Relaxed structures: P42/nmc HfO2(100) on Pnma CaTiO3(010)

3 cells of HfO2(100) on 2 of CaTiO3(010), with [001] along [001]; the film is strained by +4.1% and +1.8% in the plane and −1.6% along its normal. The learned potential PET-MAD placed the film on the substrate, for up to three pairs of terminations. DFT then relaxed up to 6 Å on each side of the interface, with the rest of the substrate held and the rest of the film rigid, and the same atoms of each slab alone.

The interface (20 Ca, 33 Hf, 126 O and 20 Ti atoms), relaxed in r2SCAN+rVV10:
199
Lattice="5.3625 0 0 0 10.8882 0 0 0 50.4" pbc="T T F"
O 3.027 2.587 6.682
O 5.021 5.307 6.682
O 3.027 8.031 6.682
O 5.021 10.751 6.682
Ca 2.774 0.259 6.892
Ca 5.277 2.984 6.892
Ca 2.774 5.703 6.892
Ca 5.277 8.428 6.892
O 1.096 1.595 8.298
O 1.587 4.319 8.298
O 1.096 7.04 8.298
O 1.587 9.763 8.298
Ti 0.003 0.055 8.534
Ti 2.682 2.776 8.533
Ti 0.003 5.499 8.534
Ti 2.682 8.22 8.533
O 3.775 1.091 8.847
O 4.27 3.814 8.846
O 3.775 6.536 8.847
O 4.27 9.259 8.846
O 0.396 0.098 10.493
Ca 5.337 2.506 10.519
O 2.286 2.821 10.494
Ca 2.708 5.226 10.519
O 0.396 5.543 10.493
Ca 5.337 7.95 10.519
O 2.286 8.265 10.494
Ca 2.708 10.671 10.519
O 3.803 1.143 12.076
O 4.24 3.865 12.076
O 3.803 6.587 12.076
O 4.24 9.309 12.076
Ti 0 0 12.38
Ti 2.681 2.722 12.38
Ti 0 5.444 12.38
Ti 2.681 8.166 12.38
O 1.122 1.579 12.684
O 1.559 4.302 12.684
O 1.122 7.024 12.684
O 1.559 9.746 12.684
Ca 2.637 0.225 14.285
O 3.089 2.623 14.285
Ca 0.044 2.947 14.285
O 4.954 5.345 14.285
Ca 2.637 5.669 14.285
O 3.089 8.067 14.285
Ca 0.044 8.391 14.285
O 4.954 10.789 14.285
O 1.122 1.579 15.886
O 1.559 4.302 15.886
O 1.122 7.024 15.886
O 1.559 9.746 15.886
Ti 0 0 16.19
Ti 2.681 2.722 16.19
Ti 0 5.444 16.19
Ti 2.681 8.166 16.19
O 3.803 1.143 16.494
O 4.24 3.865 16.494
O 3.803 6.587 16.494
O 4.24 9.309 16.494
O 0.408 0.099 18.095
Ca 5.319 2.497 18.095
O 2.273 2.821 18.095
Ca 2.725 5.219 18.095
O 0.408 5.543 18.095
Ca 5.319 7.941 18.095
O 2.273 8.265 18.095
Ca 2.725 10.663 18.095
O 4.25 3.863 19.63
O 4.249 9.362 19.652
O 3.786 1.166 19.762
O 3.805 6.621 19.841
Ti 2.649 2.678 19.982
Ti 0.05 5.307 20.02
Ti 2.637 8.079 19.96
Ti 0.004 10.833 19.976
O 1.682 4.362 20.163
O 1.52 9.82 20.224
O 1.109 7.075 20.265
O 1.111 1.631 20.352
O 5.107 5.036 21.819
O 3.009 8.597 21.801
Ca 2.639 0.095 21.945
Ca 0.009 8.34 21.86
O 3.045 2.758 22.007
Ca 2.811 5.265 21.964
Ca 5.342 2.664 22.133
O 4.975 10.832 22.057
O 1.432 6.777 23.116
O 4.138 6.866 23.218
Ti 2.752 8.017 23.496
O 1.374 1.334 23.642
O 1.285 4.078 23.602
Ti 0.102 5.587 23.724
O 1.333 9.473 23.655
Ti 2.571 2.778 23.88
Ti 0.112 10.771 23.931
O 3.905 4.441 24.152
O 4.011 9.312 24.243
O 4.072 1.497 24.261
O 0.134 6.196 25.555
O 2.819 7.087 25.809
O 2.548 3.056 25.891
O 0.017 10.719 25.966
Hf 3.786 5.016 26.13
Hf 3.691 8.927 26.222
O 2.763 10.693 26.248
Hf 3.947 1.504 26.308
O 5.063 3.329 26.434
Hf 1.133 6.866 27.435
O 2.211 5.087 27.567
O 5.051 8.582 27.631
Hf 1.261 3.227 27.685
O 2.236 8.703 27.724
Hf 1.277 10.597 27.665
O 4.881 5.488 27.812
O 5.206 1.355 27.958
O 2.439 1.533 27.976
O 0.499 3.419 29.545
O 0.639 6.986 29.5
O 3.199 3.354 29.633
Hf 4.252 8.711 29.629
O 0.601 10.362 29.566
O 3.292 10.533 29.627
Hf 4.089 1.512 29.664
Hf 4.188 5.151 29.672
O 3.292 6.943 29.727
O 2.588 1.493 31.325
O 5.274 1.494 31.324
Hf 1.599 3.307 31.324
O 2.588 5.122 31.325
O 5.274 5.124 31.324
Hf 1.599 6.936 31.324
O 2.588 8.752 31.325
O 5.274 8.753 31.324
Hf 1.599 10.566 31.324
Hf 4.241 1.491 33.078
O 0.565 3.3 33.077
O 3.252 3.304 33.078
Hf 4.241 5.12 33.078
O 0.565 6.929 33.077
O 3.252 6.933 33.078
Hf 4.241 8.749 33.078
O 0.565 10.558 33.077
O 3.252 10.562 33.078
O 2.588 1.493 34.831
O 5.274 1.494 34.83
Hf 1.599 3.307 34.831
O 2.588 5.122 34.831
O 5.274 5.124 34.83
Hf 1.599 6.936 34.831
O 2.588 8.752 34.831
O 5.274 8.753 34.83
Hf 1.599 10.566 34.831
Hf 4.241 1.491 36.585
O 0.565 3.3 36.584
O 3.252 3.304 36.584
Hf 4.241 5.12 36.585
O 0.565 6.929 36.584
O 3.252 6.933 36.584
Hf 4.241 8.749 36.585
O 0.565 10.558 36.584
O 3.252 10.562 36.584
O 2.588 1.493 38.338
O 5.274 1.494 38.337
Hf 1.599 3.307 38.337
O 2.588 5.122 38.338
O 5.274 5.124 38.337
Hf 1.599 6.936 38.337
O 2.588 8.752 38.338
O 5.274 8.753 38.337
Hf 1.599 10.566 38.337
Hf 4.169 1.496 39.966
O 3.267 3.309 39.962
Hf 4.169 5.126 39.966
O 3.267 6.939 39.962
Hf 4.169 8.755 39.966
O 3.267 10.568 39.962
O 0.566 3.306 40.142
O 0.566 6.935 40.142
O 0.566 10.565 40.142
O 2.194 1.492 41.947
O 4.957 1.494 41.866
O 2.194 5.122 41.947
O 4.957 5.123 41.866
O 2.194 8.751 41.947
O 4.957 8.752 41.866
Hf 1.033 3.307 42.198
Hf 1.033 6.936 42.198
Hf 1.033 10.566 42.198
Hf 3.644 1.494 43.381
Hf 3.644 5.124 43.381
Hf 3.644 8.753 43.381
O 2.523 3.308 43.723
O 4.985 3.308 43.666
O 2.523 6.938 43.723
O 4.985 6.937 43.666
O 2.523 10.567 43.723
O 4.985 10.567 43.666

The strained slab of P42/nmc HfO2(100) alone (33 Hf and 66 O atoms), relaxed in r2SCAN+rVV10:
99
Lattice="5.3625 0 0 0 10.8882 0 0 0 32" pbc="T T F"
O 2.495 3.311 7.124
O 2.494 6.942 7.124
O 2.494 10.57 7.123
O 4.957 3.312 7.176
O 4.957 6.939 7.176
O 4.957 10.571 7.176
Hf 3.616 1.496 7.465
Hf 3.617 5.126 7.465
Hf 3.614 8.755 7.465
Hf 1.009 3.312 8.64
Hf 1.008 6.941 8.64
Hf 1.008 10.57 8.639
O 2.177 1.496 8.898
O 2.178 5.126 8.898
O 2.177 8.756 8.898
O 4.945 1.497 8.964
O 4.945 5.125 8.965
O 4.944 8.755 8.963
O 0.544 3.31 10.692
O 0.544 6.94 10.692
O 0.544 10.569 10.692
Hf 4.155 1.5 10.868
O 3.25 3.314 10.871
Hf 4.155 5.13 10.868
O 3.25 6.943 10.871
Hf 4.156 8.759 10.868
O 3.249 10.573 10.871
O 2.578 1.498 12.496
O 5.265 1.499 12.495
Hf 1.59 3.312 12.495
O 2.578 5.127 12.496
O 5.265 5.129 12.495
Hf 1.59 6.941 12.495
O 2.578 8.757 12.496
O 5.265 8.758 12.495
Hf 1.59 10.571 12.495
Hf 4.231 1.496 14.249
O 0.556 3.304 14.248
O 3.243 3.308 14.248
Hf 4.231 5.125 14.249
O 0.556 6.934 14.248
O 3.243 6.938 14.248
Hf 4.231 8.754 14.249
O 0.556 10.563 14.248
O 3.243 10.567 14.248
O 2.578 1.498 16.002
O 5.265 1.499 16.001
Hf 1.59 3.312 16.002
O 2.578 5.127 16.002
O 5.265 5.129 16.001
Hf 1.59 6.941 16.002
O 2.578 8.757 16.002
O 5.265 8.758 16.001
Hf 1.59 10.571 16.002
Hf 4.231 1.496 17.755
O 0.556 3.304 17.755
O 3.243 3.308 17.755
Hf 4.231 5.125 17.755
O 0.556 6.934 17.755
O 3.243 6.938 17.755
Hf 4.231 8.754 17.755
O 0.556 10.563 17.755
O 3.243 10.567 17.755
O 2.578 1.498 19.509
O 5.265 1.499 19.508
Hf 1.59 3.312 19.508
O 2.578 5.127 19.509
O 5.265 5.129 19.508
Hf 1.59 6.941 19.508
O 2.578 8.757 19.509
O 5.265 8.758 19.508
Hf 1.59 10.571 19.508
Hf 4.159 1.501 21.137
O 3.257 3.314 21.133
Hf 4.159 5.131 21.137
O 3.257 6.944 21.133
Hf 4.159 8.76 21.137
O 3.257 10.573 21.133
O 0.557 3.311 21.313
O 0.557 6.94 21.313
O 0.557 10.57 21.313
O 4.947 1.498 23.037
O 4.947 5.128 23.037
O 4.947 8.757 23.037
O 2.185 1.497 23.118
O 2.185 5.127 23.118
O 2.185 8.756 23.118
Hf 1.023 3.312 23.369
Hf 1.023 6.941 23.369
Hf 1.023 10.571 23.369
Hf 3.635 1.499 24.552
Hf 3.635 5.128 24.552
Hf 3.635 8.758 24.552
O 4.976 3.313 24.837
O 4.976 6.942 24.837
O 4.976 10.572 24.837
O 2.514 3.313 24.894
O 2.514 6.942 24.894
O 2.514 10.572 24.894

The interface (20 Ca, 33 Hf, 126 O and 20 Ti atoms), relaxed in r2SCAN+rVV10:
199
Lattice="5.3625 0 0 0 10.8882 0 0 0 50.4" pbc="T T F"
O 3.849 1.16 6.649
O 4.197 3.883 6.646
O 3.849 6.605 6.649
O 4.197 9.327 6.646
Ti 5.262 0.09 7.004
Ti 2.783 2.813 7.004
Ti 5.262 5.534 7.004
Ti 2.783 8.257 7.004
O 1.206 1.425 7.17
O 1.479 4.148 7.172
O 1.206 6.869 7.17
O 1.479 9.592 7.172
Ca 2.592 0.178 8.673
Ca 0.092 2.899 8.674
Ca 2.592 5.622 8.673
Ca 0.092 8.343 8.674
O 3.115 2.633 8.81
O 4.931 5.353 8.81
O 3.115 8.077 8.81
O 4.931 10.797 8.81
O 1.131 1.59 10.386
O 1.552 4.312 10.387
O 1.131 7.034 10.386
O 1.552 9.756 10.387
Ti 2.668 2.653 10.725
Ti 0.013 5.375 10.727
Ti 2.668 8.098 10.725
Ti 0.013 10.819 10.727
O 3.813 1.172 11.029
O 4.233 3.894 11.029
O 3.813 6.616 11.029
O 4.233 9.338 11.029
O 0.408 0.099 12.596
Ca 5.319 2.497 12.596
O 2.273 2.821 12.596
Ca 2.725 5.219 12.596
O 0.408 5.543 12.596
Ca 5.319 7.941 12.596
O 2.273 8.265 12.596
Ca 2.725 10.663 12.596
O 3.803 1.143 14.197
O 4.24 3.865 14.197
O 3.803 6.587 14.197
O 4.24 9.309 14.197
Ti 0 0 14.501
Ti 2.681 2.722 14.501
Ti 0 5.444 14.501
Ti 2.681 8.166 14.501
O 1.122 1.579 14.805
O 1.559 4.302 14.805
O 1.122 7.024 14.805
O 1.559 9.746 14.805
Ca 2.637 0.225 16.406
O 3.089 2.623 16.406
Ca 0.044 2.947 16.406
O 4.954 5.345 16.406
Ca 2.637 5.669 16.406
O 3.089 8.067 16.406
Ca 0.044 8.391 16.406
O 4.954 10.789 16.406
O 1.122 1.579 18.007
O 1.559 4.302 18.007
O 1.122 7.024 18.007
O 1.559 9.746 18.007
Ti 0 0 18.311
Ti 2.681 2.722 18.311
Ti 0 5.444 18.311
Ti 2.681 8.166 18.311
O 3.803 1.143 18.615
O 4.24 3.865 18.615
O 3.803 6.587 18.615
O 4.24 9.309 18.615
O 0.441 0.092 20.121
Ca 5.33 2.48 20.145
O 2.271 2.943 20.21
Ca 2.702 5.272 20.21
Ca 5.31 7.964 20.249
O 2.292 8.154 20.246
Ca 2.706 10.614 20.167
O 0.4 5.552 20.281
O 3.811 1.175 21.646
O 4.268 3.816 21.797
O 4.17 9.354 21.837
O 3.849 6.618 21.856
Ti 5.323 0.033 22.042
Ti 2.64 2.714 22.107
O 1.189 1.578 22.172
Ti 5.244 5.364 22.16
Ti 2.667 8.102 22.182
O 1.476 9.647 22.262
O 1.548 4.245 22.611
O 1.141 6.991 22.643
Ca 2.764 10.872 23.653
O 5.116 0.245 23.806
Ca 0.021 2.712 23.818
Ca 0.128 8.668 23.957
O 3.081 2.191 24.104
O 4.769 5.104 24.071
O 3.117 8.476 24.152
Ca 1.737 5.742 24.465
O 5.221 9.758 25.938
O 2.558 10.713 25.945
O 0.283 6.69 25.988
O 5.082 3.177 26.107
Hf 4.198 5.191 26.052
Hf 3.309 1.896 26.165
O 2.51 3.834 26.169
O 2.894 6.741 26.263
Hf 3.433 8.801 26.257
O 1.801 1.607 27.539
Hf 0.812 10.603 27.498
O 4.507 1.096 27.645
O 1.964 8.833 27.747
Hf 1.046 3.502 27.825
O 4.833 5.044 27.934
Hf 1.052 6.976 27.878
O 4.627 8.438 27.897
O 1.974 5.201 28.288
O 2.864 3.223 29.53
O 0.151 10.497 29.511
Hf 3.853 1.427 29.615
O 0.166 3.026 29.564
Hf 3.669 5.183 29.64
O 0.065 6.859 29.663
O 2.748 7.011 29.669
Hf 3.772 8.79 29.677
O 2.818 10.571 29.662
O 2.147 1.438 31.356
O 4.834 1.439 31.355
Hf 1.159 3.252 31.355
O 2.147 5.067 31.356
O 4.834 5.068 31.355
Hf 1.159 6.881 31.355
O 2.147 8.696 31.356
O 4.834 8.698 31.355
Hf 1.159 10.51 31.355
Hf 3.8 1.435 33.109
O 0.125 3.244 33.108
O 2.811 3.248 33.109
Hf 3.8 5.065 33.109
O 0.125 6.873 33.108
O 2.811 6.878 33.109
Hf 3.8 8.694 33.109
O 0.125 10.503 33.108
O 2.811 10.507 33.109
O 2.147 1.438 34.863
O 4.834 1.439 34.861
Hf 1.159 3.252 34.862
O 2.147 5.067 34.863
O 4.834 5.068 34.861
Hf 1.159 6.881 34.862
O 2.147 8.696 34.863
O 4.834 8.698 34.861
Hf 1.159 10.51 34.862
Hf 3.8 1.435 36.616
O 0.125 3.244 36.615
O 2.811 3.248 36.615
Hf 3.8 5.065 36.616
O 0.125 6.873 36.615
O 2.811 6.878 36.615
Hf 3.8 8.694 36.616
O 0.125 10.503 36.615
O 2.811 10.507 36.615
O 2.147 1.438 38.369
O 4.834 1.439 38.368
Hf 1.159 3.252 38.368
O 2.147 5.067 38.369
O 4.834 5.068 38.368
Hf 1.159 6.881 38.368
O 2.147 8.696 38.369
O 4.834 8.698 38.368
Hf 1.159 10.51 38.368
Hf 3.728 1.441 39.997
O 2.826 3.254 39.993
Hf 3.728 5.071 39.997
O 2.826 6.883 39.993
Hf 3.728 8.7 39.997
O 2.826 10.513 39.993
O 0.126 3.251 40.174
O 0.126 6.88 40.174
O 0.126 10.51 40.174
O 4.516 1.438 41.898
O 4.516 5.068 41.898
O 4.516 8.697 41.898
O 1.754 1.437 41.978
O 1.754 5.066 41.978
O 1.754 8.696 41.978
Hf 0.592 3.252 42.229
Hf 0.592 6.881 42.229
Hf 0.592 10.51 42.229
Hf 3.204 1.439 43.412
Hf 3.204 5.068 43.412
Hf 3.204 8.698 43.412
O 4.544 3.253 43.697
O 4.544 6.882 43.697
O 4.544 10.511 43.697
O 2.083 3.253 43.754
O 2.083 6.882 43.754
O 2.083 10.512 43.754
